Relaxed structures from a DFT study of CH3F adsorbed on Mo(111)

They can include metastable forms and reference structures, such as a clean host or a free molecule. Learned potentials proposed many of the starting structures, and made any amorphous part.

A slab (CFH3Mo84), relaxed in rev-vdW-DF2 with the first 42 atoms held:
89
Lattice="11.7814 0 0 -5.8907 10.203 0 0 0 27.5" pbc="T T F"
Mo 9.257 0.486 6
Mo 1.683 1.943 6
Mo 5.891 3.401 6
Mo -1.683 4.859 6
Mo 2.525 6.316 6
Mo 6.732 7.774 6
Mo -0.841 9.231 6
Mo 6.732 0.972 6.909
Mo -0.841 2.429 6.909
Mo 3.366 3.887 6.909
Mo 7.574 5.344 6.909
Mo 0 6.802 6.909
Mo 4.208 8.26 6.909
Mo -3.366 9.717 6.909
Mo 0 0 7.818
Mo 4.208 1.458 7.818
Mo 8.415 2.915 7.818
Mo 0.842 4.373 7.818
Mo 5.049 5.83 7.818
Mo -2.525 7.288 7.818
Mo 1.683 8.745 7.818
Mo 9.257 0.486 8.727
Mo 1.683 1.943 8.727
Mo 5.891 3.401 8.727
Mo -1.683 4.859 8.727
Mo 2.525 6.316 8.727
Mo 6.732 7.774 8.727
Mo -0.841 9.231 8.727
Mo 6.732 0.972 9.636
Mo -0.841 2.429 9.636
Mo 3.366 3.887 9.636
Mo 7.574 5.344 9.636
Mo 0 6.802 9.636
Mo 4.208 8.26 9.636
Mo -3.366 9.717 9.636
Mo 0 0 10.545
Mo 4.208 1.458 10.545
Mo 8.415 2.915 10.545
Mo 0.842 4.373 10.545
Mo 5.049 5.83 10.545
Mo -2.525 7.288 10.545
Mo 1.683 8.745 10.545
Mo 9.257 0.487 11.466
Mo 1.685 1.941 11.465
Mo 5.891 3.402 11.465
Mo -1.685 4.859 11.464
Mo 2.526 6.318 11.465
Mo 6.732 7.774 11.466
Mo -0.841 9.232 11.466
Mo 6.73 0.967 12.403
Mo -0.842 2.426 12.399
Mo 3.361 3.882 12.402
Mo 7.572 5.34 12.402
Mo -0.001 6.795 12.403
Mo 4.205 8.255 12.404
Mo -3.369 9.712 12.403
Mo 11.774 0 13.288
Mo 4.202 1.458 13.287
Mo 8.413 2.913 13.287
Mo 0.835 4.37 13.265
Mo 5.043 5.828 13.287
Mo -2.528 7.287 13.287
Mo 1.676 8.743 13.287
Mo 9.249 0.481 14.303
Mo 1.672 1.948 14.296
Mo 5.886 3.398 14.301
Mo -1.683 4.856 14.294
Mo 2.512 6.308 14.298
Mo 6.724 7.773 14.304
Mo -0.852 9.232 14.303
Mo 6.726 0.971 15.022
Mo -0.84 2.436 15.024
Mo 3.35 3.885 15.023
Mo 7.575 5.341 15.021
Mo -0.004 6.788 15.024
Mo 4.196 8.251 15.026
Mo -3.375 9.719 15.022
Mo 4.198 1.46 15.737
Mo 8.408 2.91 15.738
Mo 5.044 5.82 15.733
Mo -2.531 7.286 15.738
Mo 1.668 8.743 15.734
Mo 5.879 10.199 15.739
Mo 0.813 4.349 15.781
F 1.085 4.628 18.131
H 1.861 6.501 18.406
H 3.018 5.122 18.579
C 2.01 5.491 18.806
H 1.771 5.423 19.873

A slab (CFH3Mo84), relaxed in rev-vdW-DF2 with the first 42 atoms held:
89
Lattice="11.7814 0 0 -5.8907 10.203 0 0 0 27.5" pbc="T T F"
Mo 9.257 0.486 6
Mo 1.683 1.943 6
Mo 5.891 3.401 6
Mo -1.683 4.859 6
Mo 2.525 6.316 6
Mo 6.732 7.774 6
Mo -0.841 9.231 6
Mo 6.732 0.972 6.909
Mo -0.841 2.429 6.909
Mo 3.366 3.887 6.909
Mo 7.574 5.344 6.909
Mo 0 6.802 6.909
Mo 4.208 8.26 6.909
Mo -3.366 9.717 6.909
Mo 0 0 7.818
Mo 4.208 1.458 7.818
Mo 8.415 2.915 7.818
Mo 0.842 4.373 7.818
Mo 5.049 5.83 7.818
Mo -2.525 7.288 7.818
Mo 1.683 8.745 7.818
Mo 9.257 0.486 8.727
Mo 1.683 1.943 8.727
Mo 5.891 3.401 8.727
Mo -1.683 4.859 8.727
Mo 2.525 6.316 8.727
Mo 6.732 7.774 8.727
Mo -0.841 9.231 8.727
Mo 6.732 0.972 9.636
Mo -0.841 2.429 9.636
Mo 3.366 3.887 9.636
Mo 7.574 5.344 9.636
Mo 0 6.802 9.636
Mo 4.208 8.26 9.636
Mo -3.366 9.717 9.636
Mo 0 0 10.545
Mo 4.208 1.458 10.545
Mo 8.415 2.915 10.545
Mo 0.842 4.373 10.545
Mo 5.049 5.83 10.545
Mo -2.525 7.288 10.545
Mo 1.683 8.745 10.545
Mo 9.257 0.487 11.466
Mo 1.685 1.941 11.464
Mo 5.891 3.402 11.465
Mo -1.685 4.859 11.464
Mo 2.526 6.318 11.465
Mo 6.732 7.774 11.466
Mo -0.841 9.232 11.466
Mo 6.73 0.967 12.402
Mo -0.842 2.426 12.399
Mo 3.361 3.882 12.402
Mo 7.572 5.34 12.402
Mo -0.001 6.795 12.402
Mo 4.206 8.254 12.404
Mo -3.369 9.712 12.403
Mo 11.775 0 13.288
Mo 4.202 1.459 13.287
Mo 8.413 2.913 13.287
Mo 0.835 4.37 13.265
Mo 5.043 5.828 13.287
Mo -2.528 7.287 13.287
Mo 1.676 8.743 13.287
Mo 9.249 0.481 14.304
Mo 1.673 1.948 14.296
Mo 5.886 3.398 14.301
Mo -1.683 4.856 14.295
Mo 2.512 6.308 14.298
Mo 6.724 7.772 14.304
Mo -0.852 9.232 14.303
Mo 6.726 0.971 15.023
Mo -0.839 2.436 15.024
Mo 3.349 3.885 15.024
Mo 7.575 5.341 15.021
Mo -0.005 6.789 15.023
Mo 4.197 8.251 15.026
Mo -3.375 9.719 15.022
Mo 4.198 1.459 15.738
Mo 8.408 2.909 15.738
Mo 5.044 5.821 15.734
Mo -2.53 7.286 15.737
Mo 1.667 8.744 15.733
Mo 5.88 10.199 15.739
Mo 0.817 4.346 15.781
F 1.029 4.679 18.131
H 2.656 5.904 18.333
H 1.044 6.652 18.665
C 1.676 5.766 18.805
H 1.755 5.473 19.857

A slab (CFH3Mo84), relaxed in rev-vdW-DF2 with the first 42 atoms held:
89
Lattice="11.7814 0 0 -5.8907 10.203 0 0 0 27.5" pbc="T T F"
Mo 9.257 0.486 6
Mo 1.683 1.943 6
Mo 5.891 3.401 6
Mo -1.683 4.859 6
Mo 2.525 6.316 6
Mo 6.732 7.774 6
Mo -0.841 9.231 6
Mo 6.732 0.972 6.909
Mo -0.841 2.429 6.909
Mo 3.366 3.887 6.909
Mo 7.574 5.344 6.909
Mo 0 6.802 6.909
Mo 4.208 8.26 6.909
Mo -3.366 9.717 6.909
Mo 0 0 7.818
Mo 4.208 1.458 7.818
Mo 8.415 2.915 7.818
Mo 0.842 4.373 7.818
Mo 5.049 5.83 7.818
Mo -2.525 7.288 7.818
Mo 1.683 8.745 7.818
Mo 9.257 0.486 8.727
Mo 1.683 1.943 8.727
Mo 5.891 3.401 8.727
Mo -1.683 4.859 8.727
Mo 2.525 6.316 8.727
Mo 6.732 7.774 8.727
Mo -0.841 9.231 8.727
Mo 6.732 0.972 9.636
Mo -0.841 2.429 9.636
Mo 3.366 3.887 9.636
Mo 7.574 5.344 9.636
Mo 0 6.802 9.636
Mo 4.208 8.26 9.636
Mo -3.366 9.717 9.636
Mo 0 0 10.545
Mo 4.208 1.458 10.545
Mo 8.415 2.915 10.545
Mo 0.842 4.373 10.545
Mo 5.049 5.83 10.545
Mo -2.525 7.288 10.545
Mo 1.683 8.745 10.545
Mo 9.257 0.486 11.466
Mo 1.683 1.944 11.466
Mo 5.891 3.402 11.466
Mo -1.682 4.857 11.464
Mo 2.525 6.317 11.465
Mo 6.73 7.775 11.464
Mo -0.84 9.233 11.465
Mo 6.73 0.967 12.403
Mo -0.844 2.424 12.403
Mo 3.364 3.882 12.402
Mo 7.574 5.341 12.399
Mo -0.005 6.797 12.402
Mo 4.206 8.255 12.402
Mo -3.367 9.71 12.402
Mo 11.778 -0.001 13.287
Mo 4.201 1.455 13.287
Mo 8.408 2.915 13.288
Mo 0.836 4.374 13.287
Mo 5.047 5.828 13.287
Mo -2.531 7.285 13.265
Mo 1.677 8.743 13.287
Mo 9.248 0.484 14.304
Mo 1.673 1.944 14.303
Mo 5.883 3.396 14.304
Mo -1.693 4.863 14.296
Mo 2.52 6.313 14.301
Mo 6.732 7.771 14.295
Mo -0.854 9.223 14.298
Mo 6.721 0.963 15.026
Mo -0.85 2.431 15.022
Mo 3.36 3.886 15.022
Mo 7.576 5.351 15.024
Mo -0.017 6.801 15.024
Mo 4.209 8.256 15.021
Mo -3.371 9.704 15.023
Mo 4.191 1.456 15.733
Mo 8.404 2.911 15.739
Mo 0.832 4.374 15.738
Mo 5.042 5.824 15.738
Mo 1.678 8.736 15.734
Mo 5.885 10.201 15.737
Mo -2.548 7.261 15.781
F -2.348 7.601 18.131
H -0.734 8.841 18.348
H -2.358 9.579 18.645
C -1.721 8.7 18.805
H -1.658 8.419 19.861

A slab (CFH3Mo84), relaxed in rev-vdW-DF2 with the first 42 atoms held:
89
Lattice="11.7814 0 0 -5.8907 10.203 0 0 0 27.5" pbc="T T F"
Mo 9.257 0.486 6
Mo 1.683 1.943 6
Mo 5.891 3.401 6
Mo -1.683 4.859 6
Mo 2.525 6.316 6
Mo 6.732 7.774 6
Mo -0.841 9.231 6
Mo 6.732 0.972 6.909
Mo -0.841 2.429 6.909
Mo 3.366 3.887 6.909
Mo 7.574 5.344 6.909
Mo 0 6.802 6.909
Mo 4.208 8.26 6.909
Mo -3.366 9.717 6.909
Mo 0 0 7.818
Mo 4.208 1.458 7.818
Mo 8.415 2.915 7.818
Mo 0.842 4.373 7.818
Mo 5.049 5.83 7.818
Mo -2.525 7.288 7.818
Mo 1.683 8.745 7.818
Mo 9.257 0.486 8.727
Mo 1.683 1.943 8.727
Mo 5.891 3.401 8.727
Mo -1.683 4.859 8.727
Mo 2.525 6.316 8.727
Mo 6.732 7.774 8.727
Mo -0.841 9.231 8.727
Mo 6.732 0.972 9.636
Mo -0.841 2.429 9.636
Mo 3.366 3.887 9.636
Mo 7.574 5.344 9.636
Mo 0 6.802 9.636
Mo 4.208 8.26 9.636
Mo -3.366 9.717 9.636
Mo 0 0 10.545
Mo 4.208 1.458 10.545
Mo 8.415 2.915 10.545
Mo 0.842 4.373 10.545
Mo 5.049 5.83 10.545
Mo -2.525 7.288 10.545
Mo 1.683 8.745 10.545
Mo 9.257 0.487 11.466
Mo 1.682 1.944 11.465
Mo 5.893 3.403 11.464
Mo -1.683 4.859 11.466
Mo 2.525 6.317 11.466
Mo 6.733 7.775 11.466
Mo -0.84 9.23 11.464
Mo 6.729 0.967 12.399
Mo -0.843 2.425 12.403
Mo 3.366 3.879 12.402
Mo 7.572 5.34 12.403
Mo -0.002 6.797 12.402
Mo 4.206 8.254 12.402
Mo -3.365 9.714 12.403
Mo 4.204 1.456 13.266
Mo 8.411 2.913 13.288
Mo 0.839 4.371 13.287
Mo 5.043 5.827 13.287
Mo -2.531 7.288 13.287
Mo 1.678 8.747 13.287
Mo 5.889 10.202 13.287
Mo 9.252 0.486 14.304
Mo 1.684 1.94 14.299
Mo 5.88 3.393 14.294
Mo -1.691 4.856 14.303
Mo 2.517 6.317 14.302
Mo 6.724 7.769 14.302
Mo -0.851 9.235 14.296
Mo 6.714 0.971 15.023
Mo -0.84 2.425 15.026
Mo 3.365 3.875 15.023
Mo 7.563 5.337 15.022
Mo -0.009 6.806 15.021
Mo 4.2 8.255 15.022
Mo -3.365 9.722 15.026
Mo 8.407 2.91 15.738
Mo 0.833 4.376 15.732
Mo 5.035 5.822 15.738
Mo -2.537 7.285 15.737
Mo 1.674 8.745 15.738
Mo 5.882 10.193 15.734
Mo 4.224 1.445 15.782
F 3.839 1.563 18.131
H 1.804 1.526 18.35
H 2.616 3.113 18.659
C 2.665 2.028 18.809
H 2.792 1.761 19.864

A slab (CFH3Mo84), relaxed in rev-vdW-DF2 with the first 42 atoms held:
89
Lattice="11.7814 0 0 -5.8907 10.203 0 0 0 27.5" pbc="T T F"
Mo 9.257 0.486 6
Mo 1.683 1.943 6
Mo 5.891 3.401 6
Mo -1.683 4.859 6
Mo 2.525 6.316 6
Mo 6.732 7.774 6
Mo -0.841 9.231 6
Mo 6.732 0.972 6.909
Mo -0.841 2.429 6.909
Mo 3.366 3.887 6.909
Mo 7.574 5.344 6.909
Mo 0 6.802 6.909
Mo 4.208 8.26 6.909
Mo -3.366 9.717 6.909
Mo 0 0 7.818
Mo 4.208 1.458 7.818
Mo 8.415 2.915 7.818
Mo 0.842 4.373 7.818
Mo 5.049 5.83 7.818
Mo -2.525 7.288 7.818
Mo 1.683 8.745 7.818
Mo 9.257 0.486 8.727
Mo 1.683 1.943 8.727
Mo 5.891 3.401 8.727
Mo -1.683 4.859 8.727
Mo 2.525 6.316 8.727
Mo 6.732 7.774 8.727
Mo -0.841 9.231 8.727
Mo 6.732 0.972 9.636
Mo -0.841 2.429 9.636
Mo 3.366 3.887 9.636
Mo 7.574 5.344 9.636
Mo 0 6.802 9.636
Mo 4.208 8.26 9.636
Mo -3.366 9.717 9.636
Mo 0 0 10.545
Mo 4.208 1.458 10.545
Mo 8.415 2.915 10.545
Mo 0.842 4.373 10.545
Mo 5.049 5.83 10.545
Mo -2.525 7.288 10.545
Mo 1.683 8.745 10.545
Mo 9.257 0.486 11.466
Mo 1.683 1.944 11.466
Mo 5.892 3.403 11.464
Mo -1.683 4.859 11.465
Mo 2.525 6.317 11.466
Mo 6.733 7.775 11.465
Mo -0.841 9.232 11.466
Mo 6.729 0.967 12.402
Mo -0.844 2.425 12.403
Mo 3.365 3.881 12.401
Mo 7.572 5.34 12.402
Mo -0.002 6.797 12.403
Mo 4.206 8.255 12.403
Mo -3.366 9.714 12.404
Mo 11.778 -0.001 13.288
Mo 4.203 1.458 13.276
Mo 8.411 2.913 13.287
Mo 0.838 4.372 13.288
Mo 5.043 5.829 13.287
Mo -2.53 7.288 13.287
Mo 1.678 8.745 13.287
Mo 9.249 0.485 14.302
Mo 1.677 1.941 14.298
Mo 5.885 3.4 14.293
Mo -1.69 4.856 14.301
Mo 2.517 6.314 14.303
Mo 6.724 7.771 14.301
Mo -0.85 9.23 14.298
Mo 6.721 0.971 15.024
Mo -0.844 2.425 15.024
Mo 3.363 3.88 15.023
Mo 7.565 5.339 15.021
Mo -0.009 6.803 15.023
Mo 4.201 8.255 15.022
Mo -3.371 9.716 15.025
Mo 8.406 2.911 15.741
Mo 0.832 4.371 15.739
Mo 5.039 5.824 15.742
Mo -2.538 7.283 15.738
Mo 1.676 8.742 15.739
Mo 5.882 10.195 15.739
Mo 4.213 1.471 15.755
H 4.456 0.338 18.036
H 3.071 1.551 18.047
C 3.757 0.931 18.662
H 3.153 0.235 19.264
F 4.493 1.762 19.498
